Relaxed surfaces of Zr4CaS8 (R-3m)

Miller indices refer to the conventional cell with roughly a = 7.3 Å, c = 20.1 Å. A slab's termination, or an adsorbate's site, needn't be the most stable one. Unless it was free, the lattice is the bulk crystal's, which may come from another functional.

A (0001) slab (4 Ca, 32 S and 16 Zr atoms), relaxed in r2SCAN+rVV10:
52
Lattice="7.2808 0 0 0 12.6107 0 0 0 28.1214" pbc="T T F"
Ca 0 0.011 7.798
S 1.859 1.074 9.24
S 5.421 1.074 9.24
S 0 10.475 9.236
S 0 4.179 9.285
S 3.64 4.18 9.273
S 1.809 7.369 9.277
S 5.471 7.369 9.277
S 3.64 10.532 9.292
Zr 1.843 5.255 10.716
Zr 5.438 5.255 10.716
Zr 3.64 8.391 10.722
Zr 0 2.101 10.801
Zr 3.64 2.087 10.793
Zr 0 8.416 10.765
Zr 1.828 11.568 10.802
Zr 5.452 11.568 10.802
S 0 6.315 12.244
S 3.64 6.301 12.216
S 0 0.002 12.254
S 3.64 0.012 12.314
S 1.839 3.167 12.284
S 5.442 3.167 12.284
S 1.817 9.434 12.277
S 5.464 9.434 12.277
Ca 0 4.225 14.052
Ca 3.64 10.488 14.069
S 0 2.09 15.808
S 1.824 5.279 15.845
S 5.457 5.279 15.845
S 1.802 11.546 15.837
S 5.479 11.546 15.837
S 3.64 2.1 15.867
S 0 8.411 15.906
S 3.64 8.397 15.877
Zr 0 0.014 17.329
Zr 3.64 0.001 17.321
Zr 1.812 3.144 17.32
Zr 5.469 3.144 17.32
Zr 0 6.321 17.399
Zr 3.64 6.296 17.357
Zr 1.797 9.457 17.406
Zr 5.483 9.457 17.406
S 0 4.181 18.83
S 1.831 7.343 18.844
S 5.45 7.343 18.844
S 0 10.532 18.848
S 3.64 10.534 18.837
S 1.781 1.027 18.882
S 5.5 1.027 18.882
S 3.64 4.238 18.886
Ca 3.64 2.091 20.323

A (0001) slab (2 Ca, 16 S and 8 Zr atoms), relaxed in r2SCAN+rVV10 with the first 12 atoms held:
26
Lattice="7.2808 0 0 -3.6404 6.3054 0 0 0 26.3584" pbc="T T F"
Zr 0 2.102 10.785
Zr 3.64 2.102 10.785
Zr -1.82 5.254 10.785
Zr 1.82 5.254 10.785
S 0 0 12.257
S 3.64 0.023 12.298
S 1.84 3.141 12.298
S 5.441 3.141 12.298
Ca 0 4.204 14.061
S 0 2.079 15.824
S -1.84 5.266 15.824
S 1.84 5.266 15.824
Ca 0 0 7.844
S 1.867 1.078 9.226
S 5.414 1.078 9.226
S 3.64 4.15 9.226
S 0 4.204 9.275
S 3.64 2.102 15.854
Zr 0 0 17.35
Zr 3.64 0.019 17.354
Zr 1.837 3.143 17.354
Zr 5.444 3.143 17.354
S 1.814 1.047 18.803
S 5.467 1.047 18.803
S 0 4.204 18.783
S 3.64 4.211 18.803

A (01-15) slab (4 Ca, 32 S and 16 Zr atoms), relaxed in r2SCAN+rVV10 with the first 17 atoms held:
52
Lattice="7.2808 0 0 3.6404 12.3834 0 0 0 28.1431" pbc="T T F"
S 3.64 9.391 12.254
S 7.281 9.431 12.276
S 1.84 3.363 12.495
S 5.441 3.363 12.495
Zr 3.64 5.045 13.229
Zr 7.281 5.045 13.229
S 5.441 6.727 13.962
S 9.121 6.727 13.962
S 3.64 0.699 14.203
S 7.281 0.658 14.181
Zr 1.82 2.369 14.896
Zr 5.461 2.369 14.896
Ca 7.281 8.561 14.896
S 7.281 4.04 15.59
S 3.64 4.081 15.612
S 5.441 10.395 15.831
S 9.121 10.395 15.831
S 3.64 11.506 7.523
S 7.281 11.415 7.551
S 3.64 2.374 8.234
Zr 1.848 0.651 8.429
Zr 5.432 0.651 8.429
Ca 3.64 6.824 8.452
S 7.281 2.319 8.854
S 5.472 8.614 9.073
S 9.09 8.614 9.073
Zr 3.64 10.284 9.887
Zr 7.281 10.258 9.87
S 5.495 12.031 10.665
S 9.066 12.031 10.665
S 3.64 5.949 10.863
S 7.281 6.027 10.862
Ca 7.281 1.542 11.559
Zr 5.467 7.717 11.56
Zr 9.095 7.717 11.56
Zr 3.64 12.087 16.58
Zr 7.281 12.093 16.555
S 1.812 1.4 17.316
S 5.469 1.4 17.316
S 7.281 7.693 17.449
S 3.64 7.753 17.429
Ca 3.64 3.27 18.234
Zr 5.443 9.503 18.244
Zr 9.119 9.503 18.244
S 3.64 11.1 18.984
S 7.281 11.094 18.955
S 1.855 4.955 19.511
S 5.426 4.955 19.511
Zr 7.281 6.649 19.612
Zr 3.64 6.753 19.627
S 5.491 8.235 20.539
S 9.071 8.235 20.539

A (01-12) slab (2 Ca, 16 S and 8 Zr atoms), relaxed in r2SCAN+rVV10 with the first 13 atoms held:
26
Lattice="7.2808 0 0 0 7.7834 0 0 0 23.1277" pbc="T T F"
S 1.8 2.807 10.195
S 5.48 2.807 10.195
Zr 0 0.973 10.253
Zr 3.64 0.973 10.253
Ca 3.64 4.865 10.253
S 1.8 6.922 10.311
S 5.48 6.922 10.311
S 0 1.123 12.819
S 3.64 1.077 12.817
Zr 1.82 7.054 12.906
Zr 5.461 7.054 12.906
S 0 5.247 12.996
S 3.64 5.201 12.993
S 0 4.214 6.868
S 3.64 4.453 7.477
S 3.64 0.982 7.621
S 0 0.909 7.704
Zr 1.793 2.768 7.719
Zr 5.487 2.768 7.719
Zr 3.64 5.345 15.408
Zr 0 5.35 15.413
Ca 0 1.605 15.482
S 1.818 7.18 15.592
S 5.463 7.18 15.592
S 1.799 3.707 16.029
S 5.481 3.707 16.029
